Relaxed surfaces of V5Mg8O16 (C2/m)

Miller indices refer to the conventional cell with roughly a = 10.3 Å, b = 6.0 Å, c = 10.2 Å, beta = 109.5°. A slab's termination, or an adsorbate's site, needn't be the most stable one. Unless it was free, the lattice is the bulk crystal's, which may come from another functional.

A (111) slab (16 Mg, 32 O and 10 V atoms), relaxed in r2SCAN+U with the first 29 atoms held:
58
Lattice="5.9036 0 0 -0.3281 11.6696 0 0 0 21.1254" pbc="T T F"
O -0.057 5.838 8.114
O 0.059 0.042 8.183
O 3.041 0.101 8.269
Mg 1.535 1.547 8.278
Mg 4.487 1.547 8.278
O 0.028 2.993 8.288
Mg 1.45 4.44 8.305
V 4.392 4.539 8.306
O 2.815 5.878 8.254
Mg 1.371 7.381 8.278
O -0.074 8.885 8.302
V 4.253 10.224 8.251
Mg 1.291 10.322 8.252
O 3.01 3.052 8.374
O 2.798 8.925 8.442
O 4.374 4.51 10.325
V 2.949 5.928 10.31
O 1.513 10.199 10.315
O 4.176 10.289 10.337
O 1.606 1.536 10.448
O 4.395 1.577 10.384
Mg 0.038 3.023 10.387
Mg 2.99 3.023 10.387
O 1.584 4.469 10.39
O 1.475 7.426 10.436
Mg -0.126 8.858 10.387
V 2.826 8.858 10.387
V 3.03 0.117 10.463
O 4.138 7.516 10.458
O 4.637 7.16 5.719
O 1.2 4.623 6.016
O 4.577 1.491 6.143
O 1.133 10.319 6.145
Mg 0.069 0.068 6.174
Mg 3 0.126 6.152
O 1.396 1.56 6.181
V 0.004 2.894 6.161
Mg 2.92 6.059 6.207
V -0.148 8.865 6.248
O 4.481 4.507 6.333
V -0.07 5.945 6.274
O 1.281 7.326 6.261
O 4.296 10.238 6.278
O 3.097 0.187 12.39
V 1.467 1.34 12.443
O 0.038 3.064 12.416
Mg 1.463 4.502 12.443
Mg 4.477 4.533 12.435
O 2.903 5.944 12.438
O 2.866 8.736 12.415
O -0.161 8.754 12.419
Mg 4.486 1.655 12.475
O 2.96 3.033 12.529
Mg 4.35 7.339 12.485
V 1.297 7.509 12.488
Mg 4.425 10.409 12.458
O 0.012 5.994 12.806
O 0.006 0.339 12.912

A (111) slab (16 Mg, 32 O and 10 V atoms), relaxed in r2SCAN+U with the first 14 atoms held:
58
Lattice="5.9036 0 0 -0.3281 11.6696 0 0 0 21.1254" pbc="T T F"
O 4.637 7.16 5.716
O 1.2 4.623 6.013
Mg 3 0.126 6.15
O 4.577 1.491 6.14
O 1.133 10.319 6.142
Mg 0.069 0.068 6.171
O 1.396 1.56 6.178
V 0.004 2.894 6.158
Mg 2.92 6.059 6.204
V -0.148 8.865 6.245
O 4.481 4.507 6.33
V -0.07 5.945 6.272
O 1.281 7.326 6.258
O 4.296 10.238 6.275
O -0.04 5.846 8.109
O 0.047 0.036 8.209
O 0.007 3.003 8.243
O 2.817 5.882 8.228
V 4.263 10.234 8.231
Mg 1.289 10.327 8.243
O 3.043 0.089 8.29
Mg 1.516 1.529 8.291
Mg 4.465 1.535 8.284
Mg 1.461 4.433 8.27
V 4.345 4.504 8.289
Mg 1.424 7.408 8.284
O -0.07 8.873 8.258
O 2.985 3.05 8.379
O 2.804 8.947 8.495
O 4.34 4.518 10.339
V 2.92 5.933 10.31
Mg -0.152 8.789 10.327
O 1.463 10.195 10.326
O 1.557 1.562 10.425
O 4.347 1.595 10.369
Mg 0.01 3.005 10.376
Mg 2.94 3.017 10.425
O 1.548 4.479 10.357
O 1.476 7.443 10.442
V 2.833 8.912 10.44
O 4.227 10.264 10.389
V 3.029 0.075 10.47
O 4.115 7.51 10.45
O 3.094 0.181 12.369
V 1.462 1.353 12.418
O 0.003 3.07 12.403
Mg 1.424 4.512 12.425
Mg 4.455 4.538 12.425
O 2.882 5.937 12.44
O -0.161 8.741 12.407
O 2.868 8.735 12.435
Mg 4.471 1.654 12.475
O 2.915 3.015 12.533
Mg 4.34 7.332 12.478
V 1.291 7.506 12.487
Mg 4.509 10.399 12.462
O -0.003 5.994 12.803
O 0.004 0.36 12.924

A (111) slab with H added as an adsorbate (1 H, 16 Mg, 32 O and 10 V atoms, net moment 1 μB), relaxed in r2SCAN+U with the first 15 atoms held:
59
Lattice="5.9036 0 0 -0.3281 11.6696 0 0 0 21.1254" pbc="T T F"
O 0.006 0.339 5.716
O 0.012 5.994 5.822
O 2.96 3.033 6.099
Mg 4.35 7.339 6.143
V 1.297 7.509 6.14
O 3.097 0.187 6.238
V 1.467 1.34 6.185
Mg 4.486 1.655 6.153
O 0.038 3.064 6.212
Mg 1.463 4.502 6.186
Mg 4.477 4.533 6.193
O 2.903 5.944 6.19
O 2.866 8.736 6.213
O -0.161 8.754 6.209
Mg 4.425 10.409 6.171
V 3.04 0.093 8.159
O 1.575 1.569 8.185
O 4.363 1.593 8.244
Mg 2.962 3.023 8.216
O 1.462 7.449 8.167
O 4.143 7.522 8.185
Mg -0.123 8.905 8.239
V 2.854 8.864 8.205
O 4.22 10.26 8.233
Mg 0.031 3.028 8.264
O 1.577 4.49 8.269
O 4.359 4.514 8.309
V 2.961 5.91 8.324
O 1.512 10.17 8.333
Mg 1.064 7.243 10.169
O 2.836 8.864 10.217
O 3.069 0.075 10.293
Mg 1.535 1.521 10.34
Mg 4.482 1.522 10.323
O 3.001 3.028 10.265
O -0.082 8.883 10.319
O 0.072 0.016 10.389
O 0.019 2.96 10.381
Mg 1.504 4.431 10.413
V 4.366 4.482 10.439
O 2.84 5.949 10.353
Mg 1.33 10.298 10.388
V 4.304 10.264 10.376
O -0.056 5.731 10.542
Mg 3.172 7.471 11.663
O 1.291 7.39 12.26
O 4.311 10.227 12.32
Mg 0.1 0.024 12.44
O 1.429 1.483 12.433
O 4.657 4.373 12.399
V -0.028 8.85 12.388
O 1.219 10.342 12.447
Mg 3.015 0.109 12.479
O 4.577 1.403 12.47
V -0.026 2.797 12.47
O 1.347 4.374 12.499
V -0.071 5.937 12.513
O 4.678 7.372 12.843
H 2.229 4.27 12.879

A (111) slab with H added as an adsorbate (1 H, 16 Mg, 32 O and 10 V atoms, net moment 1 μB), relaxed in r2SCAN+U with the first 15 atoms held:
59
Lattice="5.9036 0 0 -0.3281 11.6696 0 0 0 21.1254" pbc="T T F"
O 0.006 0.339 5.716
O 0.012 5.994 5.822
O 2.96 3.033 6.099
Mg 4.35 7.339 6.143
V 1.297 7.509 6.14
O 3.097 0.187 6.238
V 1.467 1.34 6.185
Mg 4.486 1.655 6.153
O 0.038 3.064 6.212
Mg 1.463 4.502 6.186
Mg 4.477 4.533 6.193
O 2.903 5.944 6.19
O 2.866 8.736 6.213
O -0.161 8.754 6.209
Mg 4.425 10.409 6.171
V 3.039 0.085 8.164
O 1.568 1.567 8.191
Mg 2.953 3.018 8.202
O 1.487 7.449 8.186
O 4.13 7.515 8.178
V 2.85 8.902 8.208
O 4.237 10.272 8.248
O 4.356 1.595 8.262
Mg 0.015 3.011 8.253
O 1.563 4.48 8.26
O 4.349 4.515 8.286
V 2.928 5.933 8.313
Mg -0.129 8.817 8.279
O 1.482 10.198 8.304
O 2.827 8.948 10.143
O 3.063 0.079 10.315
Mg 1.513 1.532 10.29
O 2.973 3.05 10.266
Mg 1.459 4.434 10.347
V 4.331 4.543 10.329
Mg 1.41 7.412 10.328
O 0.084 0.064 10.449
Mg 4.468 1.543 10.394
O -0.002 3.018 10.385
O 2.803 5.901 10.385
O -0.05 8.883 10.361
V 4.297 10.234 10.374
Mg 1.302 10.33 10.39
O -0.036 5.838 10.5
O 4.356 4.599 12.304
V -0.04 5.927 12.342
O 4.331 10.214 12.336
Mg 2.941 6.154 12.428
O 1.291 7.37 12.358
V -0.125 8.818 12.406
Mg 0.1 0.082 12.474
O 4.529 1.389 12.53
O 1.526 1.571 12.468
V 5.731 3.083 12.524
O 1.169 10.349 12.484
Mg 2.794 11.559 12.476
H 2.255 2.163 12.708
O 1.237 4.688 12.687
O 4.659 7.218 12.895

A (111) slab with H added as an adsorbate (1 H, 16 Mg, 32 O and 10 V atoms, net moment 1 μB), relaxed in r2SCAN+U with the first 15 atoms held:
59
Lattice="5.9036 0 0 -0.3281 11.6696 0 0 0 21.1254" pbc="T T F"
O 0.006 0.339 5.716
O 0.012 5.994 5.822
O 2.96 3.033 6.099
Mg 4.35 7.339 6.143
V 1.297 7.509 6.14
O 3.097 0.187 6.238
V 1.467 1.34 6.185
Mg 4.486 1.655 6.153
O 0.038 3.064 6.212
Mg 1.463 4.502 6.186
Mg 4.477 4.533 6.193
O 2.903 5.944 6.19
O 2.866 8.736 6.213
O -0.161 8.754 6.209
Mg 4.425 10.409 6.171
V 3.011 0.08 8.157
O 1.573 1.564 8.193
O 4.355 1.586 8.25
Mg 2.964 3.016 8.204
O 1.48 7.446 8.185
O 4.123 7.526 8.181
V 2.828 8.912 8.199
O 4.213 10.272 8.243
Mg 0.041 3.006 8.251
O 1.583 4.479 8.259
O 4.37 4.515 8.291
V 2.956 5.931 8.311
Mg -0.158 8.808 8.278
O 1.443 10.201 8.302
O 2.774 8.963 10.138
O 3.024 0.085 10.318
Mg 4.481 1.543 10.302
O 3.019 3.046 10.27
Mg 1.517 4.44 10.32
Mg 1.452 7.395 10.323
O 0.016 0.064 10.449
Mg 1.528 1.54 10.401
O 0.04 3.008 10.379
V 4.397 4.522 10.354
O 2.871 5.895 10.383
O -0.113 8.861 10.379
Mg 1.238 10.34 10.361
V 4.221 10.256 10.416
O 0.024 5.828 10.506
O 4.506 4.555 12.321
O 1.342 7.361 12.33
V -0.171 8.784 12.319
O 4.208 10.32 12.344
V 0.038 5.934 12.355
Mg 3.001 6.142 12.428
Mg 0.043 0.077 12.484
O 1.464 1.447 12.487
O 4.442 1.51 12.517
V 0.167 3.098 12.52
O 1.049 10.277 12.501
Mg 2.578 11.584 12.49
H 3.737 2.144 12.73
O 1.387 4.727 12.69
O 4.701 7.212 12.916

A (111) slab with H added as an adsorbate (1 H, 16 Mg, 32 O and 10 V atoms, net moment 1 μB), relaxed in r2SCAN+U with the first 15 atoms held:
59
Lattice="5.9036 0 0 -0.3281 11.6696 0 0 0 21.1254" pbc="T T F"
O 0.006 0.339 5.716
O 0.012 5.994 5.822
O 2.96 3.033 6.099
Mg 4.35 7.339 6.143
V 1.297 7.509 6.14
O 3.097 0.187 6.238
V 1.467 1.34 6.185
Mg 4.486 1.655 6.153
O 0.038 3.064 6.212
Mg 1.463 4.502 6.186
Mg 4.477 4.533 6.193
O 2.903 5.944 6.19
O 2.866 8.736 6.213
O -0.161 8.754 6.209
Mg 4.425 10.409 6.171
V 3.019 0.082 8.153
O 1.556 1.58 8.205
Mg 0.036 3.009 8.245
Mg 2.948 3.018 8.195
O 1.428 7.382 8.163
O 4.245 7.445 8.196
V 2.864 8.813 8.209
Mg -0.12 8.911 8.214
O 4.365 1.623 8.268
O 1.562 4.463 8.292
O 4.36 4.505 8.329
V 2.936 5.979 8.298
O 4.24 10.298 8.259
O 1.507 10.209 8.377
Mg 1.103 7.291 10.135
O 3.063 0.088 10.345
Mg 1.522 1.502 10.308
Mg 4.485 1.522 10.32
O 2.992 3.054 10.296
V 4.318 4.501 10.303
O 2.811 8.835 10.276
V 4.279 10.244 10.31
O 0.06 0.024 10.433
O 0.011 2.999 10.422
Mg 1.491 4.428 10.38
O 2.81 5.94 10.373
O -0.098 8.871 10.365
Mg 1.324 10.296 10.376
O -0.078 5.773 10.617
Mg 3.214 7.45 11.658
O 1.315 7.379 12.267
Mg 0.085 0.023 12.444
O 1.425 1.502 12.445
O 4.469 4.39 12.384
V 0.087 5.956 12.445
V -0.059 8.894 12.403
O 4.328 10.187 12.35
Mg 3.03 0.102 12.464
O 4.585 1.43 12.51
V 0.04 2.789 12.498
O 1.21 10.334 12.485
O 1.064 4.498 12.72
H 3.605 4.339 12.811
O 4.743 7.253 12.853

A (111) slab with H added as an adsorbate (1 H, 16 Mg, 32 O and 10 V atoms, net moment 1 μB), relaxed in r2SCAN+U with the first 15 atoms held:
59
Lattice="5.9036 0 0 -0.3281 11.6696 0 0 0 21.1254" pbc="T T F"
O 0.006 0.339 5.716
O 0.012 5.994 5.822
O 2.96 3.033 6.099
Mg 4.35 7.339 6.143
V 1.297 7.509 6.14
O 3.097 0.187 6.238
V 1.467 1.34 6.185
Mg 4.486 1.655 6.153
O 0.038 3.064 6.212
Mg 1.463 4.502 6.186
Mg 4.477 4.533 6.193
O 2.903 5.944 6.19
O 2.866 8.736 6.213
O -0.161 8.754 6.209
Mg 4.425 10.409 6.171
V 3.052 0.094 8.166
O 1.578 1.567 8.187
Mg 2.955 3.021 8.21
O 1.459 7.448 8.166
O 4.139 7.515 8.181
Mg -0.13 8.898 8.246
V 2.854 8.875 8.202
O 4.223 10.257 8.227
O 4.364 1.599 8.252
Mg 0.045 3.018 8.268
O 1.573 4.492 8.274
O 4.364 4.512 8.31
V 2.932 5.92 8.318
O 1.509 10.171 8.336
Mg 1.118 7.26 10.171
O 2.84 8.862 10.205
O 3.075 0.077 10.288
Mg 1.537 1.504 10.32
O 2.998 3.044 10.263
V 4.352 4.497 10.337
O 2.835 5.948 10.343
O -0.079 8.873 10.332
O 0.08 0.02 10.384
Mg 4.487 1.532 10.367
O 0.022 2.984 10.383
Mg 1.332 10.303 10.397
V 4.31 10.266 10.393
Mg 1.511 4.425 10.513
O -0.091 5.773 10.572
Mg 3.232 7.506 11.679
O 1.363 7.417 12.236
O 4.298 10.238 12.308
Mg 0.099 0.015 12.445
O 1.464 1.468 12.41
O 4.47 4.33 12.38
V 0.037 8.801 12.395
Mg 3.05 0.093 12.495
O 4.599 1.414 12.48
V 0.111 2.791 12.488
V 0.011 5.92 12.461
O 1.223 10.357 12.466
O 1.147 4.401 12.606
H 3.595 4.253 12.789
O 4.72 7.372 12.865

A (111) slab with H added as an adsorbate (1 H, 16 Mg, 32 O and 10 V atoms, net moment 1 μB), relaxed in r2SCAN+U with the first 14 atoms held:
59
Lattice="5.9036 0 0 -0.3281 11.6696 0 0 0 21.1254" pbc="T T F"
O 4.637 7.16 5.716
O 1.2 4.623 6.013
Mg 3 0.126 6.15
O 4.577 1.491 6.14
O 1.133 10.319 6.142
Mg 0.069 0.068 6.171
O 1.396 1.56 6.178
V 0.004 2.894 6.158
Mg 2.92 6.059 6.204
V -0.148 8.865 6.245
O 4.481 4.507 6.33
V -0.07 5.945 6.272
O 1.281 7.326 6.258
O 4.296 10.238 6.275
O -0.039 5.852 8.112
O 0.049 0.062 8.211
O 0.007 3.01 8.245
O 2.824 5.876 8.217
O -0.084 8.854 8.245
O 3.032 0.115 8.333
Mg 1.509 1.547 8.274
Mg 4.477 1.544 8.271
Mg 1.464 4.438 8.27
V 4.353 4.519 8.288
Mg 1.501 7.427 8.252
V 4.236 10.223 8.266
Mg 1.247 10.344 8.309
O 2.99 3.04 8.387
O 2.753 8.986 8.53
Mg 5.64 8.408 10.165
O 4.333 4.5 10.349
V 2.882 5.922 10.323
O 4.252 10.324 10.327
V 3.069 0.118 10.421
O 4.377 1.617 10.434
Mg 2.961 3.038 10.409
Mg -0.019 3.077 10.373
O 1.526 4.435 10.366
O 1.418 7.332 10.394
O 1.405 10.352 10.435
O 1.548 1.6 10.47
O 4.077 7.393 10.487
V 2.79 8.877 10.518
Mg -0.171 10.601 11.701
O -0.157 8.715 12.224
V 1.466 1.647 12.391
O -0.008 3.127 12.428
Mg 1.375 4.588 12.432
Mg 4.424 4.588 12.449
V 1.242 7.461 12.435
O 3.049 0.229 12.457
Mg 4.521 1.638 12.526
O 2.854 5.917 12.455
Mg 4.277 7.409 12.53
O 2.721 8.67 12.483
O 2.933 3.018 12.592
H 2.675 11.006 12.836
O 0.145 0.45 12.88
O -0.072 5.996 12.856

A (111) slab with H added as an adsorbate (1 H, 16 Mg, 32 O and 10 V atoms, net moment 1 μB), relaxed in r2SCAN+U with the first 14 atoms held:
59
Lattice="5.9036 0 0 -0.3281 11.6696 0 0 0 21.1254" pbc="T T F"
O 4.637 7.16 5.716
O 1.2 4.623 6.013
Mg 3 0.126 6.15
O 4.577 1.491 6.14
O 1.133 10.319 6.142
Mg 0.069 0.068 6.171
O 1.396 1.56 6.178
V 0.004 2.894 6.158
Mg 2.92 6.059 6.204
V -0.148 8.865 6.245
O 4.481 4.507 6.33
V -0.07 5.945 6.272
O 1.281 7.326 6.258
O 4.296 10.238 6.275
O -0.036 5.857 8.114
O 0.04 0.051 8.213
O 0.012 3.004 8.249
O 2.826 5.88 8.231
O -0.089 8.862 8.242
V 4.241 10.263 8.241
O 3.035 0.098 8.266
Mg 1.53 1.54 8.289
Mg 4.467 1.536 8.296
Mg 1.462 4.431 8.279
V 4.355 4.505 8.294
Mg 1.462 7.405 8.253
Mg 1.249 10.361 8.297
O 2.999 3.053 8.393
O 2.748 8.979 8.527
Mg 5.629 8.486 10.174
V 2.903 5.907 10.325
O 4.225 10.333 10.33
O 1.602 1.562 10.443
O 4.389 1.605 10.417
Mg 0.023 2.999 10.409
Mg 2.967 3.021 10.438
O 1.537 4.453 10.368
O 4.346 4.524 10.35
O 1.413 7.36 10.412
V 2.758 8.923 10.42
O 1.332 10.294 10.44
V 3.054 0.111 10.498
O 4.038 7.465 10.536
Mg -0.2 10.623 11.733
O -0.155 8.71 12.269
O 0.008 3.115 12.448
Mg 1.422 4.515 12.439
Mg 4.433 4.536 12.442
V 1.182 7.374 12.41
O 2.995 0.292 12.496
V 1.555 1.51 12.519
Mg 4.497 1.608 12.535
O 2.95 3.098 12.547
O 2.842 5.961 12.465
Mg 4.285 7.391 12.536
O 2.728 8.705 12.594
O -0.069 5.994 12.842
O 0.11 0.434 12.914
H 2.622 9.595 12.966

A (111) slab with H added as an adsorbate (1 H, 16 Mg, 32 O and 10 V atoms, net moment 1 μB), relaxed in r2SCAN+U with the first 14 atoms held:
59
Lattice="5.9036 0 0 -0.3281 11.6696 0 0 0 21.1254" pbc="T T F"
O 4.637 7.16 5.716
O 1.2 4.623 6.013
Mg 3 0.126 6.15
O 4.577 1.491 6.14
O 1.133 10.319 6.142
Mg 0.069 0.068 6.171
O 1.396 1.56 6.178
V 0.004 2.894 6.158
Mg 2.92 6.059 6.204
V -0.148 8.865 6.245
O 4.481 4.507 6.33
V -0.07 5.945 6.272
O 1.281 7.326 6.258
O 4.296 10.238 6.275
O -0.033 5.858 8.115
O 0.036 0.049 8.215
O 0.008 3.008 8.245
O 2.832 5.883 8.231
Mg 1.503 7.434 8.242
O -0.093 8.85 8.24
V 4.224 10.235 8.244
O 3.029 0.105 8.313
Mg 1.517 1.538 8.294
Mg 4.468 1.531 8.288
Mg 1.462 4.439 8.276
V 4.357 4.505 8.287
Mg 1.245 10.351 8.291
O 2.995 3.056 8.386
O 2.74 8.996 8.5
Mg 5.622 8.449 10.16
O 4.354 4.51 10.346
V 2.924 5.907 10.316
O 1.557 1.608 10.444
O 4.369 1.6 10.406
Mg 0.012 3.016 10.391
Mg 2.956 3.026 10.421
O 1.537 4.471 10.369
O 1.447 7.398 10.429
O 1.336 10.312 10.414
O 4.227 10.262 10.358
V 3.025 0.119 10.517
V 2.771 8.95 10.486
O 4.05 7.444 10.562
Mg -0.195 10.606 11.726
O -0.137 8.707 12.271
O 2.983 0.284 12.417
O 0.006 3.11 12.442
Mg 1.427 4.52 12.432
Mg 4.435 4.54 12.436
V 1.208 7.367 12.407
V 1.519 1.535 12.48
Mg 4.491 1.619 12.514
O 2.947 3.077 12.549
O 2.865 5.936 12.463
Mg 4.308 7.38 12.549
O 2.749 8.666 12.686
O -0.047 5.984 12.849
O 0.104 0.438 12.898
H 2.615 9.539 13.077

A (111) slab with H added as an adsorbate (1 H, 16 Mg, 32 O and 10 V atoms, net moment 1 μB), relaxed in r2SCAN+U with the first 14 atoms held:
59
Lattice="5.9036 0 0 -0.3281 11.6696 0 0 0 21.1254" pbc="T T F"
O 4.637 7.16 5.716
O 1.2 4.623 6.013
Mg 3 0.126 6.15
O 4.577 1.491 6.14
O 1.133 10.319 6.142
Mg 0.069 0.068 6.171
O 1.396 1.56 6.178
V 0.004 2.894 6.158
Mg 2.92 6.059 6.204
V -0.148 8.865 6.245
O 4.481 4.507 6.33
V -0.07 5.945 6.272
O 1.281 7.326 6.258
O 4.296 10.238 6.275
O -0.039 5.854 8.112
O 0.043 0.059 8.216
O 0.009 3.006 8.249
O 2.825 5.88 8.22
O -0.088 8.857 8.24
V 4.23 10.237 8.243
O 3.032 0.106 8.285
Mg 1.521 1.537 8.271
Mg 4.469 1.532 8.289
Mg 1.463 4.438 8.27
V 4.353 4.516 8.287
Mg 1.506 7.438 8.253
Mg 1.246 10.354 8.31
O 2.989 3.044 8.391
O 2.755 9.002 8.551
Mg 5.64 8.428 10.165
O 4.33 4.514 10.35
V 2.884 5.933 10.322
O 4.371 1.615 10.438
Mg 2.963 3.037 10.413
Mg -0.02 3.069 10.373
O 1.528 4.441 10.365
O 1.423 7.361 10.399
O 1.336 10.327 10.432
O 4.231 10.355 10.35
V 3.086 0.063 10.453
O 1.58 1.567 10.48
O 4.048 7.441 10.491
V 2.763 8.929 10.536
Mg -0.178 10.597 11.747
O -0.171 8.709 12.245
V 1.479 1.642 12.404
O -0.007 3.129 12.422
Mg 1.375 4.583 12.43
Mg 4.421 4.586 12.448
V 1.232 7.461 12.444
O 3.053 0.241 12.53
Mg 4.519 1.635 12.523
O 2.845 5.928 12.454
Mg 4.259 7.415 12.529
O 2.7 8.686 12.487
O 2.93 3.034 12.59
O -0.078 5.998 12.849
O 0.151 0.457 12.898
H 2.639 11.039 12.941

A (111) slab (16 Mg, 32 O and 10 V atoms, net moment 2 μB), relaxed in r2SCAN+U with the first 14 atoms held:
58
Lattice="5.9036 0 0 -0.3281 11.6696 0 0 0 21.1254" pbc="T T F"
O 4.637 7.16 5.716
O 1.2 4.623 6.013
Mg 3 0.126 6.15
O 4.577 1.491 6.14
O 1.133 10.319 6.142
Mg 0.069 0.068 6.171
O 1.396 1.56 6.178
V 0.004 2.894 6.158
Mg 2.92 6.059 6.204
V -0.148 8.865 6.245
O 4.481 4.507 6.33
V -0.07 5.945 6.272
O 1.281 7.326 6.258
O 4.296 10.238 6.275
O -0.045 5.854 8.112
O 0.048 0.062 8.219
O 0.008 3.005 8.248
O 2.822 5.879 8.217
O -0.083 8.859 8.24
V 4.232 10.237 8.248
O 3.035 0.106 8.283
Mg 1.525 1.534 8.255
Mg 4.47 1.53 8.29
Mg 1.457 4.44 8.265
V 4.35 4.518 8.284
Mg 1.516 7.447 8.251
Mg 1.252 10.356 8.32
O 2.979 3.042 8.387
O 2.764 9.006 8.557
Mg 5.631 8.401 10.158
O 4.316 4.513 10.348
V 2.867 5.933 10.321
O 4.372 1.634 10.421
Mg 2.948 3.046 10.396
Mg -0.027 3.078 10.378
O 1.512 4.44 10.358
O 1.418 7.358 10.393
O 1.345 10.335 10.434
O 4.242 10.354 10.367
V 3.108 0.057 10.489
O 1.567 1.574 10.512
O 4.043 7.425 10.489
V 2.762 8.927 10.558
Mg -0.155 10.568 11.746
O -0.175 8.697 12.244
V 1.59 1.528 12.397
O -0.036 3.132 12.422
Mg 1.346 4.572 12.431
Mg 4.415 4.603 12.435
V 1.228 7.448 12.447
O 2.993 0.407 12.498
Mg 4.514 1.668 12.493
O 2.833 5.904 12.453
Mg 4.257 7.401 12.531
O 2.698 8.629 12.476
O 2.834 3.037 12.57
O 0.214 0.522 12.837
O -0.093 5.991 12.851
